Relaxed structures from a DFT study of Pd on Se's site in free-standing monolayer PdSe2 (pentagonal)

They can include metastable forms and reference structures, such as a clean host or a free molecule. Learned potentials proposed many of the starting structures, and made any amorphous part.

A slab (Pd25Se47, charge +2, net moment 2 μB), relaxed in r2SCAN+rVV10:
72
Lattice="16.9274 11.692 0 -16.9274 11.692 0 0 0 18" pbc="T T F"
Se -1.235 18.893 8.043
Se -14.099 10.169 8.119
Se 14.016 10.201 8.098
Se 10.039 7.246 8.196
Se -12.478 13.117 8.191
Se -6.86 13.061 8.238
Se -8.486 16.015 8.213
Se -2.838 15.965 8.154
Se 2.795 4.338 8.34
Se -8.475 10.138 8.316
Se -2.824 10.131 8.34
Se 8.42 10.188 8.326
Se -1.205 13.076 8.321
Se -6.86 7.207 8.413
Se -1.2 7.206 8.418
Se 4.407 7.265 8.35
Se 2.791 10.196 8.423
Se 4.404 13.124 8.44
Se 10.066 13.098 8.408
Se 4.4 18.929 8.407
Se -1.061 1.251 8.465
Se -2.793 4.255 8.459
Se 8.459 16.007 8.462
Se 2.792 16.071 8.474
Pd -0.7 21.138 8.711
Pd -14.698 12.41 8.836
Pd -3.449 18.216 8.846
Pd -6.264 15.307 8.95
Pd 5.033 3.636 9.009
Pd 7.844 6.546 9.011
Pd -11.92 9.493 9.042
Pd 10.655 9.456 8.993
Pd -9.081 12.39 9.004
Pd -3.438 12.381 9.036
Pd -0.641 15.337 9.032
Pd 2.209 6.55 9.148
Pd -6.258 9.456 9.102
Pd -0.615 9.455 9.143
Pd 5.018 9.484 9.133
Pd 13.567 12.334 9.149
Pd 7.84 12.401 9.15
Pd 2.151 18.318 9.143
Pd -0.573 3.555 9.187
Pd -3.422 6.509 9.158
Pd -9.088 6.554 9.179
Pd 2.183 12.426 9.181
Pd 5.01 15.346 9.22
Pd 10.691 15.297 9.204
Se -4.025 20.44 9.621
Se -11.319 11.734 9.743
Se -9.668 14.626 9.738
Se -4.044 14.633 9.721
Se -5.644 17.541 9.669
Se -0.117 17.625 9.734
Se 1.464 20.672 9.669
Se 1.661 2.843 9.828
Se 5.641 5.848 9.812
Se 7.25 8.76 9.824
Se 11.305 11.644 9.815
Se -5.662 11.709 9.794
Se -4.003 2.87 9.942
Se -5.64 5.84 9.941
Se 0.013 5.806 9.91
Se -9.711 8.809 9.855
Se -4.039 8.759 9.857
Se 1.602 8.781 9.927
Se -0.047 11.705 9.883
Se 5.625 11.704 9.916
Se 1.532 14.662 9.921
Se 7.234 14.62 9.957
Se 5.618 17.581 9.954
Pd 0.077 23.229 9.956

A slab (Pd25Se47, charge +1, net moment 1 μB), relaxed in r2SCAN+rVV10:
72
Lattice="16.9274 11.692 0 -16.9274 11.692 0 0 0 18" pbc="T T F"
Se -1.228 18.889 8.042
Se -14.091 10.163 8.089
Se 14.02 10.195 8.077
Se -2.827 15.962 8.142
Se 10.034 7.255 8.163
Se -12.471 13.111 8.155
Se -6.858 13.061 8.205
Se -8.484 16.012 8.161
Se 2.804 4.337 8.305
Se 4.4 7.266 8.332
Se -8.472 10.127 8.28
Se -2.814 10.137 8.328
Se 8.419 10.189 8.3
Se -1.194 13.068 8.315
Se -1.083 1.267 8.379
Se -2.793 4.268 8.423
Se -6.86 7.204 8.404
Se -1.2 7.207 8.381
Se 2.793 10.19 8.425
Se 4.401 13.117 8.446
Se 10.062 13.101 8.389
Se 4.402 18.918 8.392
Se 8.461 16.001 8.453
Se 2.795 16.059 8.476
Pd -0.698 21.138 8.7
Pd -14.69 12.407 8.796
Pd -3.446 18.212 8.824
Pd -6.264 15.308 8.911
Pd 5.037 3.629 8.972
Pd 7.844 6.544 8.972
Pd -11.913 9.486 9.009
Pd 10.653 9.458 8.973
Pd -9.076 12.386 8.967
Pd -3.432 12.382 9.024
Pd -0.638 15.331 9.035
Pd -0.572 3.561 9.129
Pd -3.417 6.514 9.142
Pd 2.205 6.542 9.119
Pd -6.256 9.453 9.078
Pd -0.613 9.453 9.134
Pd 5.021 9.479 9.123
Pd 13.566 12.336 9.109
Pd 7.842 12.398 9.143
Pd 2.155 18.313 9.133
Pd -9.085 6.551 9.169
Pd 2.184 12.418 9.19
Pd 5.013 15.341 9.22
Pd 10.693 15.294 9.188
Se -5.648 17.542 9.633
Se -4.031 20.434 9.597
Se 1.474 20.666 9.642
Se -11.309 11.726 9.706
Se -9.662 14.626 9.702
Se -4.053 14.634 9.697
Se -0.109 17.62 9.734
Se 1.653 2.836 9.774
Se 5.648 5.838 9.773
Se -9.707 8.811 9.841
Se -4.04 8.766 9.842
Se 7.256 8.756 9.81
Se 11.312 11.646 9.791
Se -5.658 11.708 9.761
Se -3.995 2.873 9.915
Se -5.627 5.836 9.923
Se 0.007 5.807 9.896
Se 1.595 8.761 9.916
Se -0.044 11.7 9.898
Se 5.633 11.693 9.913
Se 1.531 14.653 9.927
Se 5.623 17.577 9.947
Pd 0.057 23.265 9.882
Se 7.236 14.617 9.958

A slab (Pd25Se47, charge -1, net moment 1 μB), relaxed in r2SCAN+rVV10:
72
Lattice="16.9274 11.692 0 -16.9274 11.692 0 0 0 18" pbc="T T F"
Se -1.279 18.766 7.898
Se 14.035 10.251 7.954
Se -14.026 10.201 8.117
Se 10.01 7.225 8.204
Se -2.843 15.9 8.204
Se -12.43 13.158 8.272
Se -8.485 16.004 8.327
Se 8.41 10.202 8.35
Se -1.216 13.032 8.443
Se -6.848 13.053 8.39
Se 10.055 13.105 8.418
Se 4.408 18.958 8.43
Se -1.064 1.331 8.53
Se 2.811 4.345 8.498
Se 4.402 7.26 8.489
Se -8.452 10.136 8.467
Se -2.824 10.121 8.533
Se 4.39 13.12 8.516
Se 8.473 16.025 8.535
Se 2.795 16.066 8.511
Pd -0.725 21.029 8.494
Se -2.786 4.288 8.56
Se -6.844 7.213 8.573
Se -1.198 7.217 8.596
Se 2.786 10.185 8.558
Pd -3.468 18.172 8.782
Pd 10.654 9.45 8.941
Pd -14.654 12.42 8.858
Pd 7.842 6.549 9.092
Pd -11.892 9.505 9.107
Pd 13.565 12.344 9.114
Pd -9.068 12.389 9.149
Pd -6.264 15.312 9.064
Pd -0.64 15.309 9.092
Pd 2.144 18.335 9.113
Pd 5.049 3.65 9.16
Pd 5.023 9.486 9.236
Pd -3.441 12.371 9.205
Pd 7.843 12.41 9.198
Pd -0.575 3.605 9.287
Pd -3.418 6.515 9.332
Pd -9.084 6.558 9.285
Pd 2.215 6.553 9.31
Pd -6.25 9.456 9.283
Pd -0.613 9.46 9.325
Pd 2.182 12.426 9.29
Pd 5.008 15.35 9.268
Pd 10.692 15.286 9.269
Se -4 20.443 9.463
Se 1.415 20.738 9.59
Se -5.644 17.57 9.712
Se -0.133 17.621 9.662
Se 11.327 11.619 9.791
Se -11.314 11.743 9.846
Se -4.049 14.641 9.84
Pd 0.12 23.077 9.768
Se 1.628 2.805 9.914
Se 7.268 8.776 9.887
Se -9.659 14.627 9.881
Se -4.008 2.843 10.004
Se 5.663 5.865 9.961
Se -9.715 8.802 9.99
Se -5.657 11.711 9.973
Se -0.031 11.715 10.041
Se 5.642 11.712 9.991
Se 7.229 14.626 10.009
Se 1.536 14.675 9.992
Se 5.601 17.588 9.995
Se -5.626 5.803 10.078
Se 0.027 5.823 10.102
Se -4.044 8.758 10.068
Se 1.602 8.778 10.087

A slab (Pd25Se47, charge -2, net moment 2 μB), relaxed in r2SCAN+rVV10:
72
Lattice="16.9274 11.692 0 -16.9274 11.692 0 0 0 18" pbc="T T F"
Se -13.974 10.219 7.834
Se 13.956 10.249 7.839
Se -1.331 18.728 7.867
Se -12.303 13.238 8.02
Se -1.149 1.334 8.298
Se 10.005 7.223 8.294
Se -2.851 15.894 8.303
Se 4.395 18.952 8.302
Pd -0.789 21.039 8.307
Se -2.817 4.316 8.441
Se 2.835 4.36 8.424
Se -8.419 10.149 8.391
Se 8.384 10.193 8.436
Se -6.801 13.077 8.418
Se 10.024 13.088 8.416
Se -8.46 16.02 8.377
Se -6.836 7.223 8.516
Se 2.792 16.036 8.534
Se 8.456 16.015 8.501
Se -1.193 7.237 8.596
Se 4.42 7.272 8.569
Se -2.814 10.136 8.605
Pd -14.538 12.453 8.553
Se -1.212 13.035 8.572
Se 4.373 13.104 8.614
Se 2.786 10.179 8.678
Pd -3.494 18.178 8.834
Pd -11.882 9.514 8.906
Pd 10.638 9.457 8.995
Pd 13.523 12.355 8.997
Pd 2.133 18.352 9.034
Pd -0.6 3.581 9.101
Pd 5.075 3.665 9.1
Pd -9.041 12.395 9.083
Pd -6.25 15.325 9.15
Pd 7.839 6.547 9.177
Pd -9.083 6.566 9.203
Pd -0.637 15.321 9.175
Pd 10.682 15.284 9.212
Pd -3.418 6.519 9.297
Pd 2.219 6.534 9.309
Pd -6.244 9.456 9.268
Pd -3.442 12.372 9.308
Pd 7.832 12.413 9.259
Pd 5.009 15.347 9.283
Se 1.408 20.807 9.296
Pd -0.613 9.454 9.404
Pd 5.022 9.486 9.355
Pd 2.171 12.419 9.412
Se -3.995 20.473 9.446
Pd 0.197 23.113 9.44
Se -11.327 11.762 9.629
Se 1.591 2.721 9.717
Se -0.139 17.664 9.654
Se 11.324 11.635 9.801
Se -5.649 17.584 9.818
Se -4.002 2.852 9.9
Se -9.735 8.818 9.869
Se -9.661 14.607 9.872
Se 5.594 17.623 9.901
Se 0.029 5.749 10.022
Se -5.631 5.796 10.016
Se 5.656 5.841 10.028
Se 7.267 8.767 9.992
Se -5.672 11.699 10.014
Se -4.048 14.642 9.955
Se 7.238 14.65 10.031
Se -4.056 8.743 10.094
Se 5.646 11.72 10.099
Se 1.545 14.691 10.062
Se 1.589 8.732 10.162
Se -0.036 11.701 10.166

A slab (Pd25Se47, charge -2), relaxed in r2SCAN+rVV10:
72
Lattice="16.9274 11.692 0 -16.9274 11.692 0 0 0 18" pbc="T T F"
Se -1.354 18.619 7.74
Se 14.036 10.273 7.767
Se -13.953 10.234 7.983
Pd -0.78 20.898 8.155
Se -1.09 1.426 8.349
Se 9.998 7.193 8.299
Se -12.381 13.207 8.274
Se -2.87 15.838 8.329
Se 4.428 18.977 8.313
Se 8.39 10.19 8.412
Se 10.034 13.101 8.384
Se -2.803 4.358 8.515
Se -8.474 15.999 8.492
Se 2.79 16.033 8.499
Se 8.463 16.035 8.522
Se 2.824 4.363 8.576
Se -6.837 7.239 8.637
Se 4.408 7.262 8.649
Se -8.429 10.153 8.563
Se -1.234 13 8.635
Se -6.827 13.064 8.581
Se 4.372 13.098 8.6
Se -1.193 7.257 8.736
Se -2.827 10.134 8.747
Se 2.78 10.174 8.728
Pd -14.63 12.434 8.731
Pd -3.491 18.135 8.784
Pd 10.655 9.445 8.924
Pd 2.153 18.341 8.935
Pd 13.569 12.365 8.967
Pd -11.873 9.511 9.058
Pd -0.599 3.643 9.225
Pd 7.84 6.547 9.234
Pd 7.844 12.414 9.231
Pd -0.638 15.294 9.178
Pd 10.687 15.282 9.23
Pd 5.051 3.662 9.267
Pd -9.088 6.563 9.287
Pd -9.067 12.392 9.262
Pd -6.257 15.325 9.257
Pd 5.005 15.348 9.267
Se -3.968 20.459 9.329
Se 1.351 20.775 9.318
Pd 0.085 23.009 9.335
Pd -3.426 6.532 9.415
Pd 2.214 6.55 9.444
Pd -6.251 9.46 9.428
Pd 5.027 9.488 9.378
Pd -3.455 12.37 9.433
Pd 2.177 12.424 9.43
Pd -0.611 9.472 9.525
Se -0.122 17.633 9.547
Se 11.365 11.617 9.712
Se -5.632 17.603 9.845
Se -3.999 2.839 9.907
Se 1.569 2.752 9.859
Se -11.34 11.739 9.856
Se 5.571 17.609 9.926
Se -9.735 8.791 10.022
Se 7.283 8.787 9.998
Se -9.675 14.615 10.019
Se 7.233 14.643 10.014
Se -5.637 5.774 10.102
Se 5.663 5.865 10.121
Se 5.66 11.728 10.083
Se -4.047 14.653 10.051
Se 1.555 14.702 10.065
Se 0.02 5.801 10.191
Se -4.062 8.741 10.245
Se -5.676 11.703 10.177
Se -0.019 11.726 10.246
Se 1.603 8.76 10.26

A slab (Pd25Se47, charge -2, net moment 2 μB), relaxed in HSE06:
72
Lattice="17.0428 11.6918 0 -17.0428 11.6918 0 0 0 17" pbc="T T F"
Se -14.093 10.206 7.415
Se 14.082 10.239 7.387
Se -1.337 18.69 7.402
Se -12.417 13.218 7.543
Se 10.068 7.214 7.798
Se -2.849 15.895 7.817
Se 4.409 18.952 7.832
Pd -0.775 21.01 7.846
Se -1.151 1.326 7.858
Se 2.853 4.349 7.934
Se -8.474 10.139 7.88
Se 8.452 10.187 7.942
Se -6.86 13.069 7.898
Se 10.083 13.081 7.93
Se -8.506 16.019 7.867
Se -2.829 4.302 7.961
Se -6.893 7.212 7.999
Se 8.52 16.001 8.006
Se -1.215 7.229 8.083
Se 4.442 7.264 8.067
Se -2.824 10.129 8.089
Pd -14.653 12.449 8.113
Se -1.231 13.027 8.066
Se 4.394 13.099 8.138
Se 2.828 16.016 8.058
Se 2.82 10.172 8.175
Pd -3.517 18.171 8.327
Pd -11.965 9.509 8.411
Pd 10.712 9.452 8.478
Pd -9.102 12.389 8.547
Pd 13.619 12.357 8.501
Pd -0.606 3.583 8.609
Pd 5.106 3.659 8.576
Pd -6.295 15.317 8.619
Pd 2.141 18.344 8.576
Pd 7.894 6.543 8.655
Pd -9.143 6.558 8.677
Pd -6.29 9.45 8.724
Pd -0.64 15.308 8.677
Pd 10.753 15.281 8.7
Pd -3.444 6.515 8.768
Pd 2.233 6.535 8.784
Pd 5.058 9.479 8.836
Pd -3.467 12.366 8.77
Pd 7.886 12.408 8.752
Pd 5.048 15.339 8.785
Pd -0.619 9.449 8.867
Pd 2.186 12.408 8.898
Se -4.04 20.47 8.922
Se 1.423 20.837 8.876
Pd 0.195 23.089 9.003
Se -11.38 11.763 9.1
Se 1.594 2.759 9.213
Se -0.147 17.641 9.167
Se -9.802 8.811 9.323
Se 11.405 11.633 9.263
Se -9.737 14.605 9.308
Se -5.684 17.574 9.276
Se -4.048 2.857 9.381
Se -5.703 11.695 9.448
Se -4.089 14.633 9.4
Se 5.649 17.622 9.369
Se -5.663 5.803 9.465
Se 0.035 5.77 9.476
Se 5.704 5.84 9.478
Se -4.096 8.744 9.53
Se 7.305 8.765 9.451
Se 7.285 14.647 9.505
Se 1.553 14.675 9.536
Se 1.589 8.736 9.607
Se -0.031 11.694 9.613
Se 5.694 11.713 9.567

A slab (Pd25Se47), relaxed in HSE06:
72
Lattice="17.0428 11.6918 0 -17.0428 11.6918 0 0 0 17" pbc="T T F"
Se 10.101 7.242 7.637
Se -14.208 10.162 7.607
Se 14.161 10.175 7.59
Se -12.604 13.094 7.65
Se -8.528 16.004 7.643
Se -2.836 15.977 7.631
Se -1.239 18.915 7.593
Se 2.833 4.324 7.747
Se 4.426 7.25 7.744
Se -8.52 10.137 7.706
Se -2.832 10.138 7.73
Se 8.507 10.176 7.727
Se -6.921 13.061 7.665
Se -1.226 13.076 7.736
Se -1.118 1.269 7.809
Se -2.806 4.259 7.799
Se -6.913 7.204 7.774
Se -1.225 7.21 7.769
Se 2.829 10.174 7.8
Se 4.429 13.1 7.811
Se 10.129 13.079 7.772
Se 2.828 16.042 7.841
Se 8.537 15.998 7.809
Se 4.421 18.92 7.782
Pd -14.821 12.409 8.314
Pd -3.465 18.223 8.323
Pd -0.675 21.157 8.265
Pd 5.062 3.624 8.417
Pd 7.898 6.54 8.407
Pd -11.998 9.478 8.43
Pd 10.734 9.459 8.41
Pd -9.145 12.383 8.402
Pd -3.459 12.381 8.434
Pd -6.306 15.305 8.37
Pd -0.586 3.572 8.523
Pd -9.141 6.544 8.517
Pd -3.444 6.513 8.498
Pd 2.219 6.542 8.508
Pd -6.3 9.451 8.461
Pd -0.622 9.455 8.501
Pd 5.056 9.473 8.501
Pd 13.638 12.347 8.509
Pd 2.208 12.406 8.54
Pd 7.903 12.393 8.511
Pd -0.634 15.326 8.455
Pd 10.763 15.292 8.536
Pd 2.188 18.286 8.531
Pd 5.053 15.33 8.555
Se -11.376 11.714 9.133
Se -9.752 14.619 9.125
Se -4.089 14.625 9.123
Se -5.678 17.541 9.08
Se -4.075 20.448 9.068
Se 1.52 20.598 9.123
Se 1.634 2.875 9.204
Se 0.009 5.824 9.246
Se 5.69 5.845 9.175
Se -9.779 8.794 9.197
Se -4.08 8.759 9.2
Se 7.287 8.763 9.188
Se -5.683 11.696 9.159
Se -0.02 11.697 9.239
Se 11.386 11.664 9.198
Se -0.058 17.592 9.169
Se -4.047 2.891 9.275
Se -5.659 5.835 9.255
Se 1.592 8.77 9.26
Se 5.685 11.698 9.254
Se 1.561 14.641 9.272
Se 7.28 14.621 9.27
Se 5.68 17.565 9.27
Pd 17.021 11.678 9.41

A slab (Pd25Se47, charge -1, net moment 1 μB), relaxed in HSE06:
72
Lattice="17.0428 11.6918 0 -17.0428 11.6918 0 0 0 17" pbc="T T F"
Se 14.113 10.244 7.446
Se -1.31 18.707 7.403
Se -14.111 10.216 7.591
Se 10.069 7.22 7.777
Se -12.516 13.172 7.756
Se -2.854 15.896 7.802
Se 8.469 10.196 7.905
Se -6.896 13.062 7.943
Se 10.104 13.098 7.926
Se -8.525 16.011 7.887
Se 4.419 18.948 7.924
Pd -0.747 21.008 7.921
Se -1.079 1.332 7.98
Se -2.804 4.299 8.039
Se 2.839 4.348 8.023
Se -8.497 10.142 7.966
Se -1.239 13.033 8.032
Se 8.531 16.024 8.032
Se 2.813 16.065 8.045
Se -6.904 7.217 8.064
Se -1.218 7.23 8.118
Se 4.427 7.263 8.054
Se -2.834 10.13 8.091
Se 2.814 10.185 8.124
Se 4.408 13.114 8.064
Pd -14.748 12.435 8.337
Pd -3.498 18.171 8.319
Pd 10.724 9.455 8.462
Pd 7.893 6.552 8.639
Pd -11.98 9.506 8.561
Pd -9.129 12.392 8.637
Pd 13.657 12.356 8.562
Pd -6.306 15.318 8.621
Pd -0.64 15.307 8.649
Pd 2.155 18.338 8.607
Pd -0.586 3.601 8.74
Pd 5.082 3.655 8.665
Pd 7.892 12.415 8.711
Pd 10.759 15.288 8.736
Pd -3.446 6.52 8.81
Pd -9.15 6.563 8.754
Pd 2.226 6.555 8.826
Pd -6.298 9.456 8.776
Pd 5.055 9.491 8.783
Pd -3.47 12.372 8.763
Pd 2.2 12.43 8.833
Pd 5.038 15.357 8.767
Pd -0.619 9.465 8.86
Se -4.038 20.462 8.944
Se 1.423 20.729 8.989
Se -5.675 17.579 9.247
Se -0.123 17.628 9.155
Pd 0.116 23.084 9.209
Se 11.418 11.638 9.254
Se -11.386 11.745 9.276
Se 1.611 2.811 9.374
Se -4.047 2.858 9.44
Se -9.797 8.81 9.432
Se 7.303 8.784 9.41
Se -9.743 14.623 9.368
Se -4.093 14.639 9.388
Se -5.662 5.807 9.52
Se 5.705 5.864 9.476
Se -5.698 11.705 9.479
Se 5.69 11.726 9.502
Se 7.268 14.642 9.479
Se 1.55 14.686 9.506
Se 5.647 17.602 9.451
Se 0.026 5.818 9.56
Se -4.093 8.753 9.552
Se 1.598 8.776 9.597
Se -0.015 11.716 9.573

A slab (Pd25Se47), relaxed in r2SCAN+rVV10:
72
Lattice="16.9274 11.692 0 -16.9274 11.692 0 0 0 18" pbc="T T F"
Se -14.094 10.17 8.086
Se 14.021 10.19 8.074
Se -1.236 18.891 8.069
Se 10.03 7.254 8.196
Se -12.472 13.119 8.17
Se -6.858 13.065 8.238
Se -8.481 16.015 8.212
Se -2.832 15.964 8.173
Se -1.111 1.285 8.342
Se 2.808 4.34 8.316
Se 4.403 7.267 8.345
Se -8.467 10.14 8.292
Se -2.82 10.138 8.331
Se 8.428 10.192 8.323
Se -1.203 13.075 8.33
Se -2.797 4.264 8.392
Se -6.858 7.207 8.386
Se -1.205 7.213 8.379
Se 2.794 10.189 8.424
Se 4.4 13.116 8.435
Se 10.062 13.09 8.372
Se 8.468 16.009 8.429
Se 4.399 18.927 8.372
Se 2.794 16.062 8.457
Pd -0.698 21.142 8.713
Pd -14.693 12.413 8.8
Pd -3.449 18.217 8.858
Pd 5.035 3.634 9.002
Pd 7.841 6.546 9.008
Pd -11.915 9.49 9.006
Pd 10.658 9.463 8.995
Pd -9.077 12.389 8.995
Pd -3.435 12.382 9.045
Pd -6.264 15.311 8.956
Pd -0.638 15.333 9.049
Pd -0.578 3.568 9.114
Pd -3.42 6.514 9.127
Pd 2.205 6.544 9.128
Pd -6.256 9.454 9.083
Pd -0.617 9.455 9.135
Pd 5.019 9.483 9.135
Pd 13.55 12.343 9.082
Pd 7.844 12.402 9.144
Pd 2.158 18.314 9.127
Pd -9.083 6.555 9.15
Pd 2.185 12.42 9.184
Pd 5.012 15.344 9.198
Pd 10.692 15.293 9.164
Se -4.025 20.446 9.619
Se 1.477 20.665 9.644
Se -11.312 11.727 9.724
Se -9.672 14.623 9.739
Se -4.052 14.631 9.735
Se -5.647 17.547 9.673
Se -0.097 17.617 9.745
Se 1.64 2.841 9.782
Se 5.644 5.846 9.809
Se -9.712 8.808 9.832
Se 7.249 8.762 9.828
Se -5.656 11.702 9.792
Se 11.309 11.656 9.816
Se -4.001 2.876 9.904
Se -5.626 5.831 9.91
Se 0.005 5.806 9.887
Se -4.043 8.759 9.85
Se 1.588 8.766 9.92
Se -0.038 11.699 9.897
Se 5.635 11.703 9.917
Se 7.235 14.626 9.931
Se 1.539 14.656 9.925
Se 5.626 17.58 9.923
Pd 0.03 23.298 9.85

A slab (Pd25Se47), relaxed in rev-vdW-DF2:
72
Lattice="17.0348 11.7633 0 -17.0348 11.7633 0 0 0 18" pbc="T T F"
Se -1.249 19.005 8.042
Se -14.172 10.236 8.079
Se 14.105 10.261 8.068
Se -2.843 16.061 8.145
Se 10.089 7.302 8.172
Se -6.904 13.143 8.209
Se -12.55 13.202 8.153
Se -8.532 16.116 8.183
Se 2.829 4.371 8.307
Se 4.428 7.316 8.33
Se -8.516 10.199 8.279
Se -2.832 10.198 8.314
Se 8.484 10.259 8.314
Se -1.212 13.156 8.31
Se -1.111 1.286 8.385
Se -2.806 4.283 8.416
Se -6.903 7.246 8.386
Se -1.216 7.253 8.377
Se 2.816 10.256 8.415
Se 4.426 13.202 8.434
Se 10.125 13.172 8.379
Se 8.528 16.107 8.437
Se 4.423 19.043 8.382
Se 2.817 16.165 8.463
Pd -0.712 21.264 8.702
Pd -14.776 12.488 8.804
Pd -3.472 18.324 8.841
Pd -6.303 15.401 8.935
Pd 5.069 3.656 8.994
Pd 7.892 6.585 8.996
Pd -11.988 9.547 9.016
Pd 10.723 9.517 8.994
Pd -9.132 12.463 8.985
Pd -3.455 12.455 9.032
Pd -0.642 15.426 9.042
Pd -0.575 3.586 9.146
Pd -3.44 6.549 9.142
Pd 2.222 6.585 9.131
Pd -6.294 9.508 9.08
Pd -0.62 9.511 9.134
Pd 5.051 9.54 9.136
Pd 13.637 12.414 9.116
Pd 2.17 18.428 9.144
Pd -9.139 6.592 9.165
Pd 2.198 12.496 9.187
Pd 7.894 12.477 9.154
Pd 5.044 15.438 9.216
Pd 10.761 15.384 9.188
Se -4.057 20.559 9.625
Se 1.471 20.795 9.648
Se -11.375 11.797 9.733
Se -9.732 14.709 9.735
Se -4.082 14.715 9.726
Se -5.68 17.647 9.665
Se 1.659 2.851 9.804
Se 5.686 5.877 9.811
Se 7.292 8.808 9.836
Se 11.381 11.715 9.841
Se -5.687 11.769 9.788
Se -0.102 17.721 9.752
Se -4.032 2.885 9.948
Se 0.015 5.84 9.911
Se -5.657 5.863 9.94
Se -4.07 8.809 9.859
Se 1.595 8.817 9.932
Se -9.772 8.86 9.851
Se -0.037 11.766 9.902
Se 5.673 11.768 9.935
Se 1.539 14.74 9.942
Pd 0.051 23.414 9.877
Se 7.277 14.708 9.958
Se 5.667 17.684 9.954

A slab (Pd25Se47, charge -1, net moment 1 μB), relaxed in rev-vdW-DF2:
72
Lattice="17.0348 11.7633 0 -17.0348 11.7633 0 0 0 18" pbc="T T F"
Se 14.119 10.314 7.936
Se -1.294 18.893 7.898
Se -14.113 10.264 8.092
Se 10.069 7.271 8.195
Se -12.514 13.24 8.248
Se -2.855 16.001 8.195
Se 8.464 10.265 8.343
Se -8.535 16.105 8.313
Se -8.502 10.201 8.444
Se -6.894 13.135 8.374
Se -1.227 13.119 8.439
Se 10.113 13.185 8.404
Se 4.431 19.074 8.411
Se -1.071 1.331 8.528
Se -2.799 4.313 8.537
Se 2.833 4.378 8.472
Se 4.426 7.31 8.476
Se -2.837 10.189 8.515
Se 4.412 13.202 8.516
Se 8.529 16.122 8.521
Se 2.815 16.164 8.511
Pd -0.736 21.168 8.486
Se -6.891 7.258 8.55
Se -1.209 7.265 8.574
Se 2.808 10.251 8.554
Pd -14.747 12.493 8.839
Pd -3.493 18.284 8.788
Pd 10.719 9.506 8.944
Pd 5.079 3.671 9.148
Pd 7.89 6.586 9.091
Pd -11.969 9.561 9.096
Pd 13.65 12.415 9.115
Pd -9.127 12.463 9.138
Pd -6.304 15.404 9.064
Pd -0.644 15.405 9.101
Pd 2.159 18.447 9.115
Pd 5.054 9.543 9.243
Pd -3.464 12.447 9.206
Pd 7.892 12.483 9.201
Pd -0.579 3.625 9.278
Pd -9.141 6.596 9.277
Pd -3.44 6.553 9.318
Pd 2.228 6.592 9.304
Pd -6.29 9.511 9.273
Pd -0.618 9.518 9.322
Pd 2.194 12.5 9.301
Pd 5.039 15.441 9.274
Pd 10.76 15.376 9.262
Se -4.031 20.564 9.478
Se 1.412 20.867 9.588
Se -5.679 17.671 9.726
Se -0.127 17.73 9.68
Se 11.4 11.685 9.8
Se -11.384 11.809 9.844
Pd 0.124 23.218 9.786
Se 1.635 2.816 9.906
Se 7.31 8.822 9.902
Se -9.727 14.71 9.883
Se -4.079 14.727 9.853
Se -4.036 2.855 10.006
Se 5.7 5.894 9.965
Se -9.782 8.852 9.986
Se -5.691 11.775 9.979
Se 5.683 11.778 10.01
Se 7.273 14.71 10.022
Se 1.54 14.759 10.015
Se 5.641 17.693 10.001
Se -5.657 5.832 10.078
Se 0.029 5.854 10.102
Se -4.074 8.805 10.067
Se 1.604 8.823 10.099
Se -0.031 11.781 10.058

A slab (Pd25Se47, charge -2, net moment 2 μB), relaxed in rev-vdW-DF2:
72
Lattice="17.0348 11.7633 0 -17.0348 11.7633 0 0 0 18" pbc="T T F"
Se -14.052 10.287 7.821
Se 14.04 10.318 7.827
Se -1.342 18.858 7.877
Se -12.388 13.321 8.013
Se -1.154 1.333 8.3
Se 10.066 7.272 8.294
Se -2.86 16.002 8.305
Se 4.416 19.071 8.306
Pd -0.801 21.182 8.308
Se -2.83 4.343 8.425
Se 2.857 4.391 8.408
Se -8.47 10.217 8.391
Se 8.44 10.261 8.435
Se -6.85 13.162 8.416
Se 10.082 13.174 8.415
Se -8.508 16.125 8.375
Se -6.884 7.272 8.512
Pd -14.629 12.528 8.546
Se 2.811 16.142 8.545
Se 8.513 16.118 8.503
Se -1.204 7.286 8.576
Se 4.444 7.323 8.554
Se -2.827 10.206 8.588
Se -1.224 13.124 8.567
Se 4.395 13.193 8.608
Se 2.807 10.248 8.666
Pd -11.958 9.573 8.917
Pd -3.515 18.295 8.851
Pd 10.704 9.516 9.008
Pd 13.609 12.428 9.006
Pd -0.604 3.601 9.095
Pd 5.106 3.689 9.1
Pd -9.101 12.472 9.093
Pd 2.148 18.467 9.055
Pd -9.141 6.609 9.215
Pd 7.888 6.589 9.185
Pd -6.289 15.42 9.16
Pd -0.638 15.419 9.19
Pd 10.751 15.379 9.22
Pd -3.438 6.56 9.29
Pd 2.232 6.575 9.301
Pd -6.284 9.515 9.273
Pd -3.464 12.451 9.312
Pd 7.881 12.492 9.269
Pd 5.041 15.444 9.298
Se 1.405 20.932 9.298
Pd -0.617 9.513 9.398
Pd 5.053 9.547 9.358
Pd 2.184 12.497 9.418
Se -4.024 20.599 9.471
Pd 0.201 23.264 9.471
Se 1.596 2.726 9.724
Se -11.399 11.831 9.651
Se -0.13 17.773 9.683
Se 11.4 11.705 9.822
Se -5.68 17.689 9.84
Se -4.027 2.867 9.915
Se -9.802 8.87 9.89
Se -9.73 14.696 9.886
Se 5.634 17.729 9.928
Se -5.659 5.829 10.03
Se 0.033 5.779 10.024
Se 5.692 5.875 10.036
Se 7.305 8.818 10.01
Se -5.702 11.767 10.031
Se -4.078 14.729 9.976
Se -4.082 8.793 10.098
Se 5.684 11.79 10.115
Se 7.28 14.737 10.054
Se 1.55 14.774 10.09
Se 1.593 8.78 10.168
Se -0.033 11.767 10.179
